Relaxed crystal structures

CsLuZnS3 (Cmcm), relaxed in r2SCAN:
{"group": "Cmcm", "cell": {"a": 3.945, "b": 15.522, "c": 10.394}, "sites": [["Cs", "4c", 0, 0.2602, 0.25], ["Lu", "4a", 0, 0, 0], ["Zn", "4c", 0, 0.5397, 0.25], ["S", "4c", 0, 0.95, 0.25], ["S", "8f", 0, 0.3879, 0.5573]]}

CsYZnTe3 (Cmcm), relaxed in r2SCAN:
{"group": "Cmcm", "cell": {"a": 4.422, "b": 17.09, "c": 11.726}, "sites": [["Cs", "4c", 0, 0.2547, 0.25], ["Y", "4a", 0, 0, 0], ["Zn", "4c", 0, 0.5379, 0.25], ["Te", "4c", 0, 0.9419, 0.25], ["Te", "8f", 0, 0.3803, 0.5592]]}

CsLaCdTe3 (Cmcm), relaxed in r2SCAN:
{"group": "Cmcm", "cell": {"a": 4.698, "b": 17.036, "c": 12.305}, "sites": [["Cs", "4c", 0, 0.2526, 0.25], ["La", "4a", 0, 0, 0], ["Cd", "4c", 0, 0.5372, 0.25], ["Te", "4c", 0, 0.9356, 0.25], ["Te", "8f", 0, 0.3747, 0.5568]]}

CsCdScTe3 (Cmcm), relaxed in r2SCAN:
{"group": "Cmcm", "cell": {"a": 4.398, "b": 17.107, "c": 11.569}, "sites": [["Cs", "4c", 0, 0.2489, 0.25], ["Sc", "4a", 0, 0, 0], ["Cd", "4c", 0, 0.5399, 0.25], ["Te", "4c", 0, 0.9367, 0.25], ["Te", "8f", 0, 0.3836, 0.5387]]}

KCdScTe3 (Cmcm), relaxed in r2SCAN:
{"group": "Cmcm", "cell": {"a": 4.358, "b": 15.796, "c": 11.515}, "sites": [["K", "4c", 0, 0.2442, 0.25], ["Sc", "4a", 0, 0, 0], ["Cd", "4c", 0, 0.5374, 0.25], ["Te", "4c", 0, 0.9251, 0.25], ["Te", "8f", 0, 0.374, 0.5426]]}

CsYZnSe3 (Cmcm), relaxed in r2SCAN:
{"group": "Cmcm", "cell": {"a": 4.156, "b": 16.065, "c": 10.98}, "sites": [["Cs", "4c", 0, 0.2581, 0.25], ["Y", "4a", 0, 0, 0], ["Zn", "4c", 0, 0.539, 0.25], ["Se", "4c", 0, 0.9461, 0.25], ["Se", "8f", 0, 0.3835, 0.5601]]}

CsZnScSe3 (Cmcm), relaxed in r2SCAN:
{"group": "Cmcm", "cell": {"a": 4.006, "b": 16.074, "c": 10.547}, "sites": [["Cs", "4c", 0, 0.2563, 0.25], ["Sc", "4a", 0, 0, 0], ["Zn", "4c", 0, 0.5375, 0.25], ["Se", "4c", 0, 0.9454, 0.25], ["Se", "8f", 0, 0.3882, 0.5509]]}
